Relaxed structures: Fm-3m Cu(100) on P-43m Cu3NbS4(100)

9 cells of Cu(100) on 2 of Cu3NbS4(100), with [01-1] along [011]; the film is strained by +1.8% and +1.8% in the plane and −2.6% along its normal. The learned potential PET-MAD placed the film on the substrate, for up to three pairs of terminations. DFT then relaxed up to 6 Å on each side of the interface, with the rest of the substrate held and the rest of the film rigid, and the same atoms of each slab alone.

The interface (Cu87Nb8S32), relaxed in r2SCAN+rVV10:
127
Lattice="5.4478 5.4478 0 -5.4478 5.4478 0 0 0 46.08" pbc="T T F"
Cu 2.723 2.729 7.003
S 1.376 1.378 8.163
S -1.334 4.114 8.166
S 1.337 6.786 8.165
S -1.372 9.522 8.162
Nb -2.721 2.725 9.347
Nb 2.727 2.726 9.531
Cu 0 2.785 9.495
Cu -2.665 5.447 9.493
Cu 2.659 5.452 9.495
Cu 0.005 8.108 9.497
S 4.041 6.854 10.747
S 1.407 9.488 10.748
S 1.392 4.055 10.851
S -1.394 6.839 10.853
Cu -2.723 2.725 12.144
Cu 2.723 2.725 12.217
S 1.389 1.389 13.569
S -1.389 4.059 13.569
S 4.058 4.059 13.569
S 1.389 6.837 13.569
Nb -2.724 2.724 14.904
Cu 0 2.724 14.904
Nb 2.724 2.724 14.904
Cu -2.724 5.448 14.904
Cu 2.724 5.448 14.904
Cu 0 8.172 14.904
S -1.389 1.389 16.238
S -4.059 4.059 16.238
S 1.389 4.059 16.238
S -1.389 6.837 16.238
Cu -2.724 2.724 17.628
Cu 2.724 2.724 17.628
S 1.389 1.389 19.017
S -1.389 4.059 19.017
S 4.058 4.059 19.017
S 1.389 6.837 19.017
Nb -2.724 2.724 20.352
Cu 0 2.724 20.352
Nb 2.724 2.724 20.352
Cu -2.724 5.448 20.352
Cu 2.724 5.448 20.352
Cu 0 8.172 20.352
S -1.389 1.389 21.686
S -4.059 4.059 21.686
S 1.389 4.059 21.686
S -1.389 6.837 21.686
Cu 2.754 2.778 23.017
Cu 2.738 8.14 23.146
S 1.366 1.442 24.243
S 4.072 4.108 24.344
S -1.409 3.963 24.472
S 1.515 6.867 24.572
Cu -2.831 5.417 25.403
Cu 0.003 2.652 25.605
Cu 0.055 8.296 25.56
Cu 2.896 5.479 25.75
Nb -2.711 8.162 25.676
Nb -2.694 2.77 26.182
S -1.36 6.631 26.694
S 1.336 4.048 26.936
S -4.274 4.405 26.892
S -1.048 1.237 27.12
Cu 0.835 6.405 27.154
Cu 2.487 2.949 28.79
Cu -1.165 2.955 28.833
Cu -2.936 4.73 28.803
Cu 0.714 8.362 28.762
Cu 0.677 1.113 28.895
Cu 4.321 4.745 28.89
Cu -1.159 6.579 28.9
Cu 2.526 6.596 28.854
Cu 0.655 4.745 28.977
Cu -2.949 2.949 30.597
Cu 0.679 2.918 30.601
Cu -1.176 4.735 30.569
Cu 2.521 4.755 30.597
Cu -2.973 6.579 30.557
Cu 0.698 6.608 30.552
Cu 4.305 6.574 30.628
Cu -1.135 8.404 30.551
Cu 0.695 10.175 30.588
Cu 0.682 1.113 32.315
Cu -1.134 2.944 32.322
Cu 2.505 2.939 32.312
Cu 4.321 4.747 32.324
Cu -2.952 4.767 32.316
Cu 0.673 4.765 32.285
Cu -1.138 6.573 32.281
Cu 2.49 6.574 32.312
Cu 0.675 8.384 32.309
Cu 0.68 2.941 34.036
Cu -1.135 4.756 34.036
Cu 2.496 4.756 34.036
Cu -2.951 6.572 34.036
Cu 0.68 6.572 34.036
Cu 4.312 6.572 34.036
Cu -1.136 8.388 34.036
Cu 2.496 8.388 34.036
Cu 0.68 10.204 34.036
Cu 0.68 1.125 35.742
Cu -1.136 2.941 35.742
Cu 2.496 2.941 35.742
Cu -2.952 4.757 35.742
Cu 0.68 4.757 35.742
Cu 4.312 4.757 35.742
Cu -1.136 6.573 35.742
Cu 2.496 6.573 35.742
Cu 0.68 8.389 35.742
Cu 0.678 2.939 37.48
Cu -1.138 4.755 37.48
Cu 2.493 4.755 37.48
Cu -2.954 6.571 37.48
Cu 0.678 6.571 37.48
Cu 4.309 6.571 37.48
Cu -1.138 8.387 37.48
Cu 2.493 8.387 37.48
Cu 0.678 10.203 37.48
Cu 0.677 1.123 39.153
Cu -1.139 2.939 39.153
Cu 2.493 2.939 39.153
Cu -2.955 4.755 39.153
Cu 0.677 4.755 39.153
Cu 4.309 4.755 39.153
Cu -1.139 6.571 39.153
Cu 2.493 6.571 39.153
Cu 0.677 8.387 39.153

The strained slab of Fm-3m Cu(100) alone (Cu63), relaxed in r2SCAN+rVV10:
63
Lattice="5.4478 5.4478 0 -5.4478 5.4478 0 0 0 24" pbc="T T F"
Cu 0.706 1.153 6.811
Cu -1.11 2.969 6.811
Cu 2.522 2.969 6.811
Cu -2.926 4.785 6.811
Cu 0.706 4.785 6.811
Cu 4.338 4.785 6.811
Cu -1.11 6.601 6.811
Cu 2.522 6.601 6.811
Cu 0.706 8.417 6.811
Cu -1.11 1.153 8.498
Cu -2.926 2.969 8.498
Cu 0.706 2.969 8.498
Cu -4.742 4.785 8.498
Cu -1.11 4.785 8.498
Cu 2.522 4.785 8.498
Cu -2.926 6.601 8.498
Cu 0.706 6.601 8.498
Cu -1.11 8.417 8.498
Cu 0.706 1.153 10.244
Cu -1.11 2.969 10.244
Cu 2.522 2.969 10.244
Cu -2.926 4.785 10.244
Cu 0.706 4.785 10.244
Cu 4.338 4.785 10.244
Cu -1.11 6.601 10.244
Cu 2.522 6.601 10.244
Cu 0.706 8.417 10.244
Cu -1.109 1.153 12.001
Cu -2.925 2.969 12.001
Cu 0.707 2.969 12.001
Cu -4.741 4.785 12.001
Cu -1.109 4.785 12.001
Cu 2.522 4.785 12.001
Cu -2.925 6.601 12.001
Cu 0.706 6.601 12.001
Cu -1.109 8.417 12.001
Cu 0.706 1.154 13.707
Cu -1.11 2.97 13.707
Cu 2.522 2.97 13.707
Cu -2.926 4.786 13.707
Cu 0.706 4.786 13.707
Cu 4.338 4.786 13.707
Cu -1.11 6.602 13.707
Cu 2.522 6.602 13.707
Cu 0.706 8.418 13.707
Cu -1.112 1.152 15.445
Cu -2.928 2.968 15.445
Cu 0.704 2.968 15.445
Cu -4.744 4.784 15.445
Cu -1.112 4.784 15.445
Cu 2.519 4.784 15.445
Cu -2.928 6.6 15.445
Cu 0.704 6.6 15.445
Cu -1.112 8.416 15.445
Cu 0.703 1.152 17.118
Cu -1.113 2.968 17.118
Cu 2.519 2.968 17.118
Cu -2.929 4.784 17.118
Cu 0.703 4.784 17.118
Cu 4.335 4.784 17.118
Cu -1.113 6.599 17.118
Cu 2.519 6.6 17.118
Cu 0.703 8.415 17.118
